Relaxed structures: Im-3m Li(110) on Fd-3m LuIr2(110)

9 cells of Li(110) on 2 of LuIr2(110), with [1-1-1] along [1-1-2]; the film is strained by +0.8% and +0.8% in the plane and −0.5% along its normal. The learned potential PET-MAD placed the film on the substrate, for up to three pairs of terminations. DFT then relaxed up to 6 Å on each side of the interface, with the rest of the substrate held and the rest of the film rigid, and the same atoms of each slab alone.

The interface (Ir40Li45Lu20), relaxed in r2SCAN+rVV10:
105
Lattice="5.2542 7.4306 0 -5.2542 7.4306 0 0 0 35.84" pbc="T T F"
Lu 0.005 1.981 6.938
Lu -2.625 7.305 6.937
Lu 2.63 7.305 6.937
Lu 0.005 9.412 6.938
Ir -1.306 4.637 7.035
Ir 1.318 4.644 7.035
Ir -1.306 12.068 7.035
Ir 1.318 12.074 7.035
Ir 0 6.6 7.96
Ir -2.625 10.117 7.962
Ir 2.63 10.117 7.962
Ir 0 14.03 7.96
Ir -3.936 8.355 9.442
Ir -1.309 8.362 9.444
Ir 1.318 8.355 9.442
Ir 3.945 8.362 9.444
Lu 0.002 3.735 9.479
Lu -2.625 5.549 9.478
Lu 2.629 5.549 9.478
Lu 0.002 11.165 9.479
Ir 0.002 6.501 10.683
Ir -2.626 10.216 10.683
Ir 2.628 10.216 10.683
Ir 0.002 13.932 10.683
Lu 0 1.858 12.016
Ir -1.314 4.644 12.016
Ir 1.314 4.644 12.016
Lu -2.627 7.431 12.016
Lu 2.627 7.431 12.016
Lu 0 9.288 12.016
Ir -1.314 12.075 12.016
Ir 1.314 12.075 12.016
Ir 0.008 6.53 13.28
Ir -2.629 10.184 13.279
Ir 2.638 10.189 13.297
Ir -0.019 13.975 13.276
Lu 0.001 3.721 14.611
Lu -2.63 5.561 14.637
Lu 2.636 5.576 14.622
Ir -3.942 8.358 14.648
Ir 1.306 8.372 14.639
Lu 0.007 11.148 14.624
Ir -1.321 8.344 14.672
Ir 3.94 8.368 14.709
Ir 0.011 6.424 15.879
Ir -2.613 10.292 15.872
Ir 2.581 10.31 15.931
Ir 0.049 13.817 15.872
Lu 0.003 1.899 17.209
Ir -1.274 4.622 17.192
Ir 1.353 4.656 17.248
Lu 2.626 7.434 17.243
Lu 0.003 9.297 17.221
Ir -1.274 12.047 17.2
Lu -2.633 7.372 17.266
Ir 1.329 12.121 17.496
Ir 0.063 6.615 18.517
Ir -2.613 10.08 18.512
Ir -0.133 14.175 18.458
Ir 2.646 10.124 18.575
Li 0.2 3.84 19.41
Li 2.718 5.422 19.434
Li -1.972 5.257 19.508
Li -0.288 11.084 19.481
Li -3.966 8.42 19.837
Li -1.362 8.236 19.919
Li 1.301 8.378 19.864
Li 3.962 8.441 20.024
Li 0.951 13.161 20.363
Li 0.575 6.092 21.345
Li 2.098 10.755 21.302
Li -2.864 10.326 21.382
Li -1.216 12.646 22.143
Li -0.561 3.277 22.157
Li -2.074 6.537 22.226
Li -4.83 7.702 22.306
Li -0.262 9.245 22.252
Li 2.644 8.071 22.352
Li -0.225 1.699 24.488
Li 1.527 4.176 24.488
Li -1.392 5.002 24.488
Li 3.278 6.653 24.488
Li 0.359 7.478 24.488
Li -2.56 8.304 24.488
Li 2.111 9.955 24.488
Li -0.808 10.781 24.488
Li 0.943 13.258 24.488
Li -0.808 3.352 26.895
Li 0.944 5.829 26.895
Li -1.975 6.655 26.895
Li -4.894 7.48 26.895
Li 2.695 8.306 26.895
Li -0.224 9.132 26.895
Li -3.143 9.957 26.895
Li 1.527 11.608 26.895
Li -1.392 12.434 26.895
Li -0.226 1.701 29.248
Li 1.525 4.178 29.248
Li -1.394 5.003 29.248
Li 3.277 6.655 29.248
Li 0.358 7.48 29.248
Li -2.561 8.306 29.248
Li 2.109 9.957 29.248
Li -0.81 10.783 29.248
Li 0.941 13.26 29.248

The strained slab of Im-3m Li(110) alone (Li45), relaxed in r2SCAN+rVV10:
45
Lattice="5.2542 7.4306 0 -5.2542 7.4306 0 0 0 23.04" pbc="T T F"
Li -0.156 1.728 6.762
Li 1.595 4.205 6.762
Li -1.324 5.031 6.762
Li 3.347 6.682 6.762
Li 0.428 7.508 6.762
Li -2.491 8.333 6.762
Li 2.179 9.984 6.762
Li -0.74 10.81 6.762
Li 1.012 13.287 6.762
Li -0.736 3.379 9.115
Li 1.015 5.856 9.115
Li -1.904 6.682 9.115
Li -4.823 7.508 9.115
Li 2.767 8.333 9.115
Li -0.153 9.159 9.115
Li -3.072 9.984 9.115
Li 1.599 11.636 9.115
Li -1.32 12.461 9.115
Li -0.154 1.726 11.517
Li 1.598 4.202 11.517
Li -1.321 5.028 11.517
Li 3.349 6.679 11.517
Li 0.43 7.505 11.517
Li -2.489 8.331 11.517
Li 2.182 9.982 11.517
Li -0.737 10.807 11.517
Li 1.014 13.284 11.517
Li -0.737 3.379 13.924
Li 1.015 5.856 13.924
Li -1.904 6.681 13.924
Li -4.823 7.507 13.924
Li 2.766 8.332 13.924
Li -0.153 9.158 13.924
Li -3.072 9.984 13.924
Li 1.599 11.635 13.924
Li -1.32 12.46 13.924
Li -0.155 1.728 16.278
Li 1.596 4.204 16.278
Li -1.323 5.03 16.278
Li 3.348 6.681 16.278
Li 0.429 7.507 16.278
Li -2.49 8.332 16.278
Li 2.18 9.984 16.278
Li -0.739 10.809 16.278
Li 1.012 13.286 16.278

The interface (Ir40Li45Lu20), relaxed in r2SCAN+rVV10:
105
Lattice="5.2542 7.4306 0 -5.2542 7.4306 0 0 0 38.4" pbc="T T F"
Ir -2.616 10.416 7.696
Ir 2.639 10.416 7.696
Lu 0.005 3.539 8.687
Lu 0.005 10.969 8.687
Lu -2.624 5.595 8.793
Lu 2.63 5.595 8.793
Ir -3.928 8.349 8.966
Ir 1.326 8.349 8.966
Ir -1.313 8.352 8.964
Ir 3.941 8.352 8.964
Ir 0.003 6.402 9.916
Ir 0.003 13.833 9.916
Ir -2.624 10.168 10.221
Ir 2.63 10.168 10.221
Lu -0.001 1.849 11.445
Ir -1.306 4.65 11.423
Ir 1.308 4.647 11.429
Lu -2.629 7.39 11.442
Lu 2.626 7.39 11.442
Lu -0.001 9.279 11.445
Ir -1.306 12.08 11.423
Ir 1.308 12.078 11.429
Ir 0.001 6.504 12.693
Ir 0.001 13.934 12.693
Ir -2.625 10.244 12.775
Ir 2.629 10.244 12.775
Lu 0 3.715 14.044
Lu -2.627 5.573 14.044
Lu 2.627 5.573 14.044
Ir -3.941 8.36 14.044
Ir -1.314 8.36 14.044
Ir 1.314 8.36 14.044
Ir 3.941 8.36 14.044
Lu 0 11.146 14.044
Ir 0 6.51 15.362
Ir -2.628 10.213 15.368
Ir 2.621 10.2 15.377
Ir -0.001 13.942 15.372
Lu -0.005 1.849 16.604
Lu -2.629 7.444 16.604
Lu 2.624 7.431 16.628
Lu 0 9.288 16.605
Ir -1.316 4.649 16.667
Ir 1.3 4.643 16.68
Ir -1.316 12.079 16.673
Ir 1.299 12.067 16.678
Ir -2.635 10.16 17.927
Ir 2.643 10.163 17.943
Ir -0.001 6.567 18.014
Ir -0.005 13.985 18.037
Lu -2.644 5.626 19.116
Lu -0.038 3.651 19.184
Lu 2.629 5.615 19.174
Ir -3.95 8.414 19.243
Ir -1.315 8.419 19.24
Ir 1.314 8.408 19.239
Lu 0.011 11.074 19.215
Ir 3.944 8.405 19.271
Ir -2.656 10.537 20.515
Ir 2.585 10.53 20.57
Li 0.025 6.733 20.77
Li 0.151 14.023 20.875
Li -0.033 1.849 21.407
Li 0.061 9.271 21.406
Li 2.66 7.943 21.488
Li -2.593 8.139 21.519
Li -1.825 5.09 21.927
Li 1.086 4.548 21.971
Li -1.379 11.983 22.096
Li 1.165 11.501 22.832
Li -1.589 3.098 23.504
Li 1.327 2.608 23.783
Li -1.293 9.549 23.833
Li -0.307 6.41 23.901
Li 4.499 7.6 23.869
Li 1.583 8.588 23.946
Li -3.276 6.845 23.956
Li 2.527 5.478 24.11
Li 0.296 4.453 26.24
Li -2.623 5.279 26.24
Li 2.047 6.93 26.24
Li -0.872 7.755 26.24
Li -3.791 8.581 26.24
Li 3.799 9.407 26.24
Li 0.879 10.232 26.24
Li -2.04 11.058 26.24
Li -0.288 13.535 26.24
Li 0.88 2.804 28.648
Li -2.039 3.629 28.648
Li 2.632 5.28 28.648
Li -0.288 6.106 28.648
Li -3.206 6.932 28.648
Li 4.383 7.757 28.648
Li 1.464 8.583 28.648
Li -1.455 9.409 28.648
Li 0.296 11.886 28.648
Li 0.294 4.455 31.001
Li -2.625 5.281 31.001
Li 2.045 6.932 31.001
Li -0.874 7.757 31.001
Li -3.793 8.583 31.001
Li 3.797 9.409 31.001
Li 0.878 10.234 31.001
Li -2.041 11.06 31.001
Li -0.29 13.537 31.001

The interface (Ir40Li45Lu20), relaxed in r2SCAN+rVV10:
105
Lattice="5.2542 7.4306 0 -5.2542 7.4306 0 0 0 38.4" pbc="T T F"
Ir 0.011 6.275 7.624
Ir -2.619 10.45 7.626
Ir 2.635 10.45 7.626
Ir 0.011 13.706 7.624
Lu 0.002 3.639 8.595
Lu -2.624 5.645 8.595
Lu 2.63 5.645 8.595
Lu 0.002 11.07 8.595
Ir -3.934 8.361 8.796
Ir -1.311 8.357 8.795
Ir 1.32 8.361 8.796
Ir 3.943 8.357 8.795
Ir 0.003 6.538 10.142
Ir -2.625 10.174 10.147
Ir 2.63 10.174 10.147
Ir 0.003 13.968 10.142
Lu -0.002 1.865 11.376
Ir -1.311 4.644 11.404
Ir 1.315 4.643 11.406
Lu -2.629 7.417 11.376
Lu 2.625 7.417 11.376
Lu -0.002 9.295 11.376
Ir -1.311 12.075 11.404
Ir 1.315 12.074 11.406
Ir 0 6.502 12.735
Ir -2.627 10.217 12.735
Ir 2.627 10.217 12.735
Ir 0 13.932 12.735
Lu 0 3.715 14.049
Lu -2.627 5.573 14.049
Lu 2.627 5.573 14.049
Ir -3.941 8.36 14.049
Ir -1.314 8.36 14.049
Ir 1.314 8.36 14.049
Ir 3.941 8.36 14.049
Lu 0 11.146 14.049
Ir 0.004 6.539 15.419
Ir -2.627 10.191 15.403
Ir 2.628 10.187 15.419
Ir 0.001 13.963 15.408
Lu -0.001 1.841 16.567
Lu -2.623 7.451 16.562
Lu 2.627 7.458 16.563
Lu 0.003 9.277 16.577
Ir -1.309 4.647 16.673
Ir 1.313 4.638 16.676
Ir -1.312 12.073 16.672
Ir 1.312 12.078 16.68
Ir 0.012 6.536 18.05
Ir -2.621 10.171 18.023
Ir -0.005 13.974 18.029
Ir 2.628 10.198 18.054
Lu 0.003 3.607 19.081
Lu -2.604 5.677 19.065
Lu 2.631 5.7 19.055
Lu -0.022 11.051 19.089
Ir -3.936 8.35 19.233
Ir -1.31 8.351 19.244
Ir 3.937 8.368 19.246
Ir 1.307 8.381 19.258
Li -2.708 10.197 20.77
Li 0.09 13.893 20.784
Li 0.063 6.339 20.896
Li 2.646 10.353 20.85
Li 0.018 1.571 21.424
Li -2.575 7.643 21.425
Li 2.613 7.737 21.445
Li -0.068 9.072 21.441
Li -1.722 12.284 22.01
Li -2.291 4.956 23.046
Li 0.625 4.097 23.148
Li -0.632 7.405 23.832
Li 1.189 10 23.788
Li 0.164 13.263 23.772
Li 2.236 6.556 23.932
Li -3.609 8.309 23.889
Li 3.975 9.032 23.88
Li -1.757 10.437 23.892
Li 1.177 2.457 26.158
Li -1.742 3.283 26.158
Li 2.928 4.934 26.158
Li 0.009 5.76 26.158
Li -2.91 6.585 26.158
Li 4.68 7.411 26.158
Li 1.761 8.237 26.158
Li -1.158 9.062 26.158
Li 0.593 11.539 26.158
Li 0.594 4.111 28.565
Li -2.325 4.936 28.565
Li 2.345 6.587 28.565
Li -0.574 7.413 28.565
Li -3.493 8.239 28.565
Li 4.097 9.064 28.565
Li 1.178 9.89 28.565
Li -1.741 10.716 28.565
Li 0.01 13.192 28.565
Li 1.175 2.459 30.919
Li -1.744 3.285 30.919
Li 2.927 4.936 30.919
Li 0.008 5.762 30.919
Li -2.911 6.588 30.919
Li 4.678 7.413 30.919
Li 1.759 8.239 30.919
Li -1.16 9.064 30.919
Li 0.591 11.541 30.919
